Relaxed structures: Fd-3m Ca2Nb2O7(110) on F-43m CdSe(110)

1 cell of Ca2Nb2O7(110) on 3 of CdSe(110), with [1-10] along [1-1-2]; the film is strained by +1.6% and +1.6% in the plane and −0.9% along its normal. The learned potential PET-MAD placed the film on the substrate, for up to three pairs of terminations. DFT then relaxed up to 6 Å on each side of the interface, with the rest of the substrate held and the rest of the film rigid, and the same atoms of each slab alone.

The interface (20 Ca, 33 Cd, 20 Nb, 70 O and 33 Se atoms), relaxed in r2SCAN+rVV10:
176
Lattice="4.3211 6.1109 0 -8.6421 6.1109 0 0 0 56" pbc="T T F"
Se -2.155 1.693 6.808
Se -6.476 7.804 6.808
Se -2.155 7.804 6.808
Cd 0.005 0.479 7.54
Cd -4.316 6.59 7.54
Cd 0.005 6.59 7.54
Cd -2.156 3.071 9.033
Cd 2.165 3.071 9.033
Cd -2.156 9.182 9.033
Se -4.318 4.598 9.203
Se 0.003 4.598 9.203
Se -4.318 10.708 9.203
Se -2.156 1.574 11.27
Se -6.477 7.685 11.27
Se -2.156 7.685 11.27
Cd 0.005 0.041 11.359
Cd -4.316 6.152 11.359
Cd 0.005 6.152 11.359
Cd -2.16 3.055 13.465
Cd 2.16 3.055 13.465
Se -4.321 4.583 13.465
Se 0 4.583 13.465
Cd -2.16 9.166 13.465
Se -4.321 10.694 13.465
Cd 0 0 15.625
Se -2.161 1.528 15.625
Cd -4.321 6.111 15.625
Cd 0 6.111 15.625
Se -6.482 7.639 15.625
Se -2.161 7.639 15.625
Cd -2.16 3.055 17.786
Cd 2.16 3.055 17.786
Se -4.321 4.583 17.786
Se 0 4.583 17.786
Cd -2.16 9.166 17.786
Se -4.321 10.694 17.786
Cd 0 0 19.947
Se -2.16 1.528 19.947
Cd -4.321 6.111 19.947
Cd 0 6.111 19.947
Se -6.482 7.639 19.947
Se -2.161 7.639 19.947
Cd -2.16 3.055 22.107
Cd 2.16 3.055 22.107
Se -4.321 4.583 22.107
Se 0 4.583 22.107
Cd -2.16 9.166 22.107
Se -4.321 10.694 22.107
Cd -0.036 0.046 24.223
Cd 0.031 6.181 24.204
Se -2.188 7.606 24.196
Se -2.164 1.619 24.321
Cd -4.316 6.03 24.326
Se -6.45 7.604 24.273
Se 0.101 4.465 26.213
Cd -2.179 9.2 26.306
Se -4.335 10.706 26.395
Cd -2.188 3.191 26.519
Cd -6.416 9.036 26.499
Se -4.421 4.617 26.581
Se -2.13 7.173 27.949
Cd 0.118 0.461 28.052
Cd 0.445 6.158 28.096
Cd -4.585 6.496 28.522
Se -2.034 1.72 28.657
Se -6.593 8.013 28.918
O -1.994 4.441 30.167
O 0.001 6.494 30.3
Nb -1.804 6.213 30.479
Ca -4.13 3.301 30.659
O -4.093 6 30.719
O -2.136 8.312 30.949
O -5.848 4.508 32.111
Ca -0.905 3.21 32.225
O -0.612 0.751 32.292
Ca 1.321 6.314 32.337
O -4.568 8.219 32.325
O -3.154 2.561 32.366
O -1.679 6.027 32.377
Nb -5.006 6.292 32.401
Nb -2.864 9.172 32.439
O 1.004 4.178 32.536
O -6.6 6.804 33.384
O -3.885 10.54 33.494
O -3.932 5.821 33.798
Nb -8.475 6.318 33.837
O -2.102 8.319 33.865
Ca -6.274 9.322 33.939
Ca -4.047 3.193 34.301
Nb -1.801 6.209 34.27
O -0.022 2.137 34.529
O -1.716 4.338 34.547
O 2.619 5.876 34.53
O -0.021 6.695 34.537
O -2.522 2.105 35.943
Nb -0.875 3.089 35.899
O -7.9 5.941 35.91
O -5.185 8.606 35.882
O -5.213 4.047 35.996
O 0.774 4.345 35.975
Nb 1.412 6.123 35.966
Ca -5.186 6.327 36.046
O -2.571 6.686 35.953
Ca -3.087 9.521 35.982
O -0.016 2.104 37.332
O -1.655 4.337 37.339
O 2.656 5.873 37.347
O -0.011 6.689 37.334
Ca -4.08 3.167 37.736
Nb -1.815 6.194 37.754
Nb -8.35 6.362 37.808
Ca -6.244 9.319 37.754
O -3.824 5.871 38.168
O -6.495 6.688 38.185
O -2.175 8.205 38.166
O -3.82 10.469 38.18
Nb -3.084 9.245 39.479
O -0.363 0.587 39.593
O -2.987 2.442 39.579
Ca -0.838 3.219 39.571
O 1.31 3.988 39.579
O -5.654 4.323 39.588
O -1.354 5.858 39.593
Nb -5.087 6.133 39.578
Ca 1.369 6.271 39.591
O -4.678 8.216 39.576
O -3.825 5.873 40.997
O -6.493 6.689 40.984
O -2.177 8.214 40.982
O -3.816 10.448 40.989
Ca -4.083 3.208 41.404
Nb -8.297 6.194 41.404
Ca -6.241 9.278 41.386
Nb -1.868 6.362 41.458
O -0.014 2.094 41.816
O -1.66 4.358 41.83
O 2.658 5.871 41.818
O -0.014 6.688 41.835
Nb -0.923 3.135 43.129
O -2.517 2.106 43.227
O -5.172 3.988 43.229
O 0.828 4.323 43.238
O -7.836 5.859 43.243
Nb 1.395 6.133 43.228
Ca -5.113 6.271 43.242
O -2.523 6.698 43.244
O -5.147 8.553 43.229
Ca -2.999 9.33 43.221
O -0.07 2.146 44.629
O -1.707 4.347 44.636
O -0.02 6.739 44.636
O 2.612 5.907 44.651
Ca -4.008 3.149 44.918
Nb -1.77 6.18 44.965
Ca -6.278 9.341 45.161
Nb 0.16 0.304 45.331
O -3.851 5.809 45.404
O -2.129 8.265 45.396
O -6.59 6.782 45.698
O -3.904 10.569 45.707
O 1.06 4.192 46.658
Nb -2.974 9.195 46.748
Ca -0.869 3.219 46.818
Nb -5.001 6.259 46.773
O -4.659 8.232 46.763
O -0.596 0.782 46.906
O -3.109 2.552 46.869
O -1.424 5.915 46.851
Ca 1.339 6.323 46.908
O -5.826 4.486 47.071
O -4.018 6.109 48.348
O -2.39 8.365 48.34
Ca -4.178 3.271 48.551
Nb -1.875 6.287 48.649
O -0.258 6.97 49.142
O -2.047 4.572 49.216

The strained slab of Fd-3m Ca2Nb2O7(110) alone (20 Ca, 20 Nb and 70 O atoms), relaxed in r2SCAN+rVV10:
110
Lattice="4.3211 6.1109 0 -8.6421 6.1109 0 0 0 33.6" pbc="T T F"
O -1.966 4.45 7.237
O -0.257 6.908 7.184
Nb -1.851 6.205 7.706
Ca -4.184 3.229 7.778
O -3.984 6.048 7.975
O -2.351 8.318 7.994
O -5.862 4.489 9.225
O -0.62 0.768 9.446
Ca -0.91 3.251 9.411
O -3.164 2.548 9.49
O -1.413 5.929 9.509
Nb -4.992 6.26 9.537
Ca 1.268 6.305 9.47
O -4.637 8.213 9.53
Nb -2.93 9.172 9.546
O 1.031 4.167 9.662
O -6.603 6.765 10.589
O -3.912 10.53 10.633
O -3.866 5.803 10.908
O -2.116 8.27 10.923
Nb -8.468 6.327 10.973
Ca -6.247 9.341 11.084
Ca -4.019 3.208 11.441
Nb -1.796 6.222 11.419
O -0.028 2.133 11.688
O -1.707 4.346 11.697
O 2.603 5.877 11.673
O -0.026 6.719 11.712
O -5.183 8.598 13.042
O -2.51 2.131 13.1
Nb -0.693 3.226 13.053
O -5.218 4.04 13.126
O 0.792 4.383 13.122
O -7.902 5.935 13.071
Nb 1.489 6.342 13.115
O -2.545 6.695 13.094
Ca -3.094 9.524 13.13
Ca -5.235 6.325 13.178
O -0.013 2.108 14.485
O -1.651 4.341 14.492
O 2.66 5.877 14.5
O -0.008 6.694 14.487
Ca -4.077 3.172 14.889
Nb -1.812 6.199 14.907
Ca -6.24 9.323 14.907
Nb -8.347 6.366 14.961
O -3.82 5.875 15.321
O -6.492 6.692 15.338
O -2.171 8.209 15.319
O -3.817 10.473 15.333
Nb -3.08 9.25 16.632
O -0.359 0.592 16.747
O -2.983 2.446 16.732
Ca -0.835 3.223 16.724
O 1.313 3.992 16.732
O -5.65 4.327 16.741
O -1.351 5.863 16.746
Nb -5.083 6.138 16.731
Ca 1.373 6.275 16.744
O -4.674 8.221 16.729
O -6.489 6.694 18.137
O -2.173 8.219 18.135
O -3.812 10.452 18.142
O -3.822 5.877 18.15
Ca -6.237 9.283 18.539
Ca -4.08 3.212 18.558
Nb -8.294 6.199 18.558
Nb -1.865 6.366 18.611
O -0.011 2.099 18.969
O -1.656 4.362 18.983
O 2.661 5.875 18.971
O -0.01 6.692 18.988
Nb -0.92 3.139 20.282
O -2.513 2.11 20.38
O -5.168 3.992 20.382
O 0.831 4.327 20.391
O -7.832 5.863 20.396
Nb 1.398 6.138 20.381
Ca -5.109 6.275 20.395
O -2.52 6.702 20.397
O -5.144 8.557 20.382
Ca -2.995 9.334 20.375
O -0.067 2.151 21.782
O -1.704 4.352 21.79
O 2.616 5.912 21.805
O -0.017 6.743 21.79
Ca -4.005 3.153 22.071
Nb -1.766 6.184 22.118
Ca -6.274 9.346 22.314
Nb 0.163 0.308 22.484
O -2.126 8.269 22.549
O -3.848 5.813 22.557
O -6.587 6.786 22.851
O -3.901 10.574 22.86
O 1.064 4.197 23.812
Nb -4.998 6.263 23.927
O -4.655 8.236 23.916
Nb -2.971 9.199 23.901
O -3.106 2.556 24.022
Ca -0.865 3.223 23.971
O -1.42 5.919 24.004
O -0.593 0.786 24.059
Ca 1.342 6.327 24.061
O -5.822 4.49 24.224
O -4.015 6.113 25.501
O -2.386 8.369 25.494
Ca -4.175 3.275 25.704
Nb -1.872 6.292 25.802
O -0.254 6.974 26.295
O -2.044 4.576 26.369
